Relaxed structures: P41212 TeO2(100) on I41/a ZrGeO4(001)

2 cells of TeO2(100) on 3 of ZrGeO4(001), with [010] along [100]; the film is strained by +1.9% and −3.9% in the plane and +1.2% along its normal. The learned potential PET-MAD placed the film on the substrate, for up to three pairs of terminations. DFT then relaxed up to 6 Å on each side of the interface, with the rest of the substrate held and the rest of the film rigid, and the same atoms of each slab alone.

The interface (21 Ge, 148 O, 32 Te and 21 Zr atoms), relaxed in r2SCAN+rVV10:
222
Lattice="4.8685 0 0 0 14.6057 0 0 0 51.84" pbc="T T F"
O 1.043 1.234 6.801
O 3.822 3.633 6.802
O 1.043 6.102 6.801
O 3.822 8.502 6.802
O 1.043 10.971 6.801
O 3.822 13.37 6.802
Ge 0 4.867 7.536
Ge 0 9.735 7.536
Ge 0 14.604 7.536
Zr 2.433 2.433 7.763
Zr 2.433 7.302 7.763
Zr 2.433 12.17 7.763
O 3.622 0.885 8.473
O 1.246 3.982 8.473
O 3.622 5.753 8.473
O 1.246 8.851 8.473
O 3.622 10.622 8.473
O 1.246 13.719 8.473
O 1.318 1.591 9.503
O 3.55 3.276 9.503
O 1.318 6.46 9.503
O 3.55 8.145 9.503
O 1.318 11.328 9.503
O 3.55 13.014 9.503
Ge 0 2.434 10.328
Zr 2.434 4.867 10.318
Ge 0 7.303 10.328
Zr 2.434 9.736 10.318
Ge 0 12.171 10.328
Zr 2.434 14.604 10.318
O 4.026 1.128 11.179
O 0.843 3.741 11.178
O 4.026 5.996 11.179
O 0.843 8.609 11.178
O 4.026 10.865 11.179
O 0.843 13.478 11.178
O 1.594 1.137 12.101
O 3.275 3.732 12.101
O 1.594 6.005 12.101
O 3.275 8.6 12.101
O 1.594 10.874 12.101
O 3.275 13.469 12.101
Zr 0 0 12.969
Ge 2.434 2.434 12.969
Zr 0 4.869 12.969
Ge 2.434 7.303 12.969
Zr 0 9.737 12.969
Ge 2.434 12.171 12.969
O 3.732 1.594 13.836
O 1.137 3.274 13.836
O 3.732 6.463 13.836
O 1.137 8.143 13.836
O 3.732 11.331 13.836
O 1.137 13.012 13.836
O 1.137 0.84 14.739
O 3.732 4.028 14.739
O 1.137 5.709 14.739
O 3.732 8.897 14.739
O 1.137 10.577 14.739
O 3.732 13.765 14.739
Ge 2.434 0 15.607
Zr 0 2.434 15.607
Ge 2.434 4.869 15.607
Zr 0 7.303 15.607
Ge 2.434 9.737 15.607
Zr 0 12.171 15.607
O 3.275 1.297 16.475
O 1.594 3.571 16.475
O 3.275 6.166 16.475
O 1.594 8.44 16.475
O 3.275 11.034 16.475
O 1.594 13.308 16.475
O 0.84 1.297 17.377
O 4.028 3.571 17.377
O 0.84 6.166 17.377
O 4.028 8.44 17.377
O 0.84 11.034 17.377
O 4.028 13.308 17.377
Ge 0 0 18.245
Zr 2.434 2.434 18.245
Ge 0 4.869 18.245
Zr 2.434 7.303 18.245
Ge 0 9.737 18.245
Zr 2.434 12.171 18.245
O 3.571 0.84 19.113
O 1.297 4.028 19.113
O 3.571 5.709 19.113
O 1.297 8.897 19.113
O 3.571 10.577 19.113
O 1.297 13.765 19.113
O 3.562 3.265 20.037
O 1.304 6.46 20.012
O 3.577 8.157 20.014
O 1.313 11.347 20.038
O 3.571 13.02 20.021
O 1.287 1.58 20.066
Ge 4.841 2.403 20.919
Zr 2.43 4.865 20.874
Ge 0.013 7.32 20.865
Zr 2.461 9.761 20.888
Ge 0.006 12.192 20.894
Zr 2.417 14.585 20.913
O 0.824 3.738 21.724
O 4.018 6.013 21.694
O 0.895 8.595 21.72
O 4.066 10.858 21.72
O 3.956 1.128 21.775
O 0.832 13.497 21.754
O 3.282 3.739 22.709
O 1.556 6.047 22.678
O 3.359 8.603 22.666
O 1.602 10.898 22.738
O 3.324 13.378 22.667
O 1.459 1.195 22.828
Zr 4.855 4.888 23.433
Ge 2.424 7.366 23.506
Zr 0.065 9.743 23.5
Ge 2.351 2.515 23.629
Zr 4.775 14.54 23.566
Ge 2.532 12.114 23.672
O 3.683 6.386 24.331
O 1.177 3.578 24.412
O 1.222 8.29 24.391
O 3.739 11.085 24.414
O 1.334 13.145 24.434
O 3.562 1.549 24.46
O 3.968 13.828 25.408
Te 2.424 0.049 26.108
Te 2.42 6.057 26.402
O 0.977 10.494 26.623
O 3.818 4.879 26.731
O 3.131 7.707 26.939
O 2.104 13.095 27.271
O 3.202 1.065 27.458
O 0.707 2.986 27.535
Te 0.568 11.921 27.634
O 1.32 5.875 27.969
Te 4.611 8.336 28.299
Te 0.067 1.117 28.541
Te 0.103 4.406 28.568
O 3.575 9.804 28.839
O 1.433 11.502 29.354
O 3.972 2.473 29.48
O 4.042 6.994 29.479
O 4.258 14.266 29.649
O 1.807 4.164 29.723
O 1.134 8.73 29.945
O 1.471 1.389 30.093
Te 2.204 10.151 30.505
Te 2.654 13.812 30.787
Te 2.436 2.805 30.895
Te 2.524 6.514 30.86
O 3.692 5.139 31.45
O 3.633 12.341 31.46
O 3.148 0.61 31.975
O 0.711 3.225 31.991
O 3.148 7.913 31.975
O 0.711 10.528 31.991
O 1.204 6.091 32.472
O 1.204 13.394 32.472
Te 0.116 4.66 33.08
Te 0.116 11.963 33.08
Te 4.764 1.006 33.297
Te 4.764 8.309 33.297
O 3.664 2.431 33.9
O 3.664 9.734 33.9
O 1.731 4.264 34.403
O 4.171 6.874 34.389
O 1.731 11.567 34.403
O 4.171 14.177 34.389
O 1.232 1.4 34.899
O 1.232 8.703 34.899
Te 2.325 2.831 35.498
Te 2.325 10.134 35.498
Te 2.554 6.484 35.71
Te 2.554 13.786 35.71
O 3.631 5.044 36.316
O 3.631 12.347 36.316
O 3.148 0.61 36.808
O 0.711 3.225 36.825
O 3.148 7.913 36.808
O 0.711 10.528 36.825
O 1.204 6.091 37.306
O 1.204 13.394 37.306
Te 0.116 4.66 37.913
Te 0.116 11.963 37.913
Te 4.764 1.006 38.131
Te 4.764 8.309 38.131
O 3.664 2.431 38.733
O 3.664 9.734 38.733
O 1.731 4.264 39.236
O 4.171 6.874 39.223
O 1.731 11.567 39.236
O 4.171 14.177 39.223
O 1.186 1.447 39.805
O 1.186 8.75 39.805
Te 2.29 2.874 40.414
Te 2.29 10.177 40.414
Te 2.537 6.515 40.511
Te 2.537 13.817 40.511
O 3.604 5.112 41.231
O 3.604 12.415 41.231
O 3.226 0.615 41.572
O 3.226 7.917 41.572
O 0.77 3.408 41.715
O 0.77 10.711 41.715
O 1.149 6.219 42.152
O 1.149 13.521 42.152
Te 0.065 4.819 42.839
Te 0.065 12.122 42.839
Te 4.721 0.912 43.015
Te 4.721 8.215 43.015
O 3.297 2.266 43.474
O 3.297 9.569 43.474
O 4.138 6.781 43.997
O 4.138 14.084 43.997
O 1.723 4.418 44.268
O 1.723 11.721 44.268
O 0.791 1.736 44.828
O 0.791 9.039 44.828
Te 2.307 2.815 45.018
Te 2.307 10.117 45.018

The strained slab of P41212 TeO2(100) alone (64 O and 32 Te atoms), relaxed in r2SCAN+rVV10:
96
Lattice="4.8685 0 0 0 14.6057 0 0 0 32" pbc="T T F"
Te 2.598 6.515 6.622
Te 2.595 13.815 6.624
O 4.104 5.446 6.807
O 4.098 12.743 6.811
O 3.167 0.802 7.37
O 3.168 8.107 7.369
O 0.743 3.187 7.643
O 0.742 10.489 7.646
O 1.591 5.965 8.147
O 1.586 13.269 8.149
Te 0.187 4.616 8.625
Te 0.185 11.918 8.628
Te 4.814 1.214 8.814
Te 4.815 8.518 8.815
O 3.72 2.595 9.494
O 3.722 9.899 9.496
O 4.121 7.096 9.908
O 4.12 14.399 9.908
O 1.667 4.304 10.052
O 1.668 11.608 10.052
O 1.272 1.513 10.403
O 1.273 8.815 10.404
Te 2.342 2.906 11.122
Te 2.342 10.209 11.123
Te 2.582 6.57 11.206
Te 2.581 13.873 11.207
O 3.676 5.144 11.81
O 3.676 12.447 11.81
O 3.142 0.653 12.373
O 0.705 3.268 12.389
O 3.142 7.956 12.373
O 0.705 10.57 12.389
O 1.198 6.134 12.871
O 1.198 13.436 12.871
Te 0.11 4.703 13.479
Te 0.11 12.006 13.479
Te 4.758 1.049 13.696
Te 4.758 8.352 13.696
O 3.658 2.474 14.298
O 3.658 9.777 14.298
O 1.725 4.306 14.801
O 4.165 6.917 14.788
O 1.725 11.609 14.801
O 4.165 14.219 14.788
O 1.226 1.443 15.297
O 1.226 8.746 15.297
Te 2.319 2.874 15.896
Te 2.319 10.176 15.896
Te 2.548 6.526 16.108
Te 2.548 13.829 16.108
O 3.625 5.087 16.715
O 3.625 12.389 16.715
O 3.142 0.653 17.207
O 0.705 3.268 17.223
O 3.142 7.956 17.207
O 0.705 10.57 17.223
O 1.198 6.134 17.704
O 1.198 13.436 17.704
Te 0.11 4.703 18.312
Te 0.11 12.006 18.312
Te 4.758 1.049 18.529
Te 4.758 8.352 18.529
O 3.658 2.474 19.131
O 3.658 9.777 19.131
O 1.725 4.306 19.634
O 4.165 6.917 19.621
O 1.725 11.609 19.634
O 4.165 14.219 19.621
O 1.18 1.49 20.203
O 1.18 8.793 20.203
Te 2.284 2.917 20.812
Te 2.284 10.22 20.812
Te 2.531 6.557 20.909
Te 2.531 13.86 20.909
O 3.598 5.155 21.629
O 3.598 12.458 21.629
O 3.22 0.657 21.97
O 3.22 7.96 21.97
O 0.764 3.451 22.113
O 0.764 10.754 22.113
O 1.143 6.261 22.55
O 1.143 13.564 22.55
Te 0.059 4.862 23.238
Te 0.059 12.164 23.238
Te 4.715 0.955 23.413
Te 4.715 8.258 23.413
O 3.291 2.309 23.873
O 3.291 9.612 23.873
O 4.132 6.824 24.396
O 4.132 14.127 24.396
O 1.716 4.461 24.666
O 1.716 11.764 24.666
O 0.785 1.779 25.226
O 0.785 9.082 25.226
Te 2.301 2.857 25.417
Te 2.301 10.16 25.417
